Relaxed structures from a DFT study of a free-standing (-101) film of 5 cation layers cut from monoclinic (P21/c) ZrO2; bare

They can include metastable forms, forms that only their symmetry keeps from distorting, and reference structures, such as a clean host or a free molecule. Many lattices were held, and may come from another functional. Learned potentials proposed many of the starting structures, and made any amorphous part.

A film (20 O and 10 Zr atoms), relaxed in r2SCAN+rVV10:
30
Lattice="5.2336 0 0 0 6.7597 0 0 0 23.3" pbc="T T F"
O 2.7 4.606 6.992
O 1.343 0.944 7.645
O 3.836 1.239 7.924
Zr 2.445 2.828 7.913
Zr 2.64 6.265 8.102
O 0.552 3.098 8.658
Zr 0.102 1.054 9.415
O 3.127 3.62 9.542
O 1.176 5.88 9.504
O 3.907 6.196 9.781
Zr 5.028 4.339 10.046
O 1.984 1.285 10.513
O 4.712 2.255 10.96
O 1.335 4.173 11.453
Zr 2.378 6.14 11.551
Zr 2.85 2.633 11.748
O 3.893 4.599 11.846
O 0.517 6.518 12.339
O 3.244 0.727 12.786
Zr 0.2 4.433 13.253
O 1.321 2.577 13.519
O 4.052 2.892 13.795
O 2.101 5.152 13.758
Zr 5.126 0.958 13.885
O 4.676 5.674 14.641
Zr 2.588 2.51 15.197
O 1.392 0.775 15.376
Zr 2.784 5.946 15.387
O 3.884 1.069 15.654
O 2.529 4.167 16.308
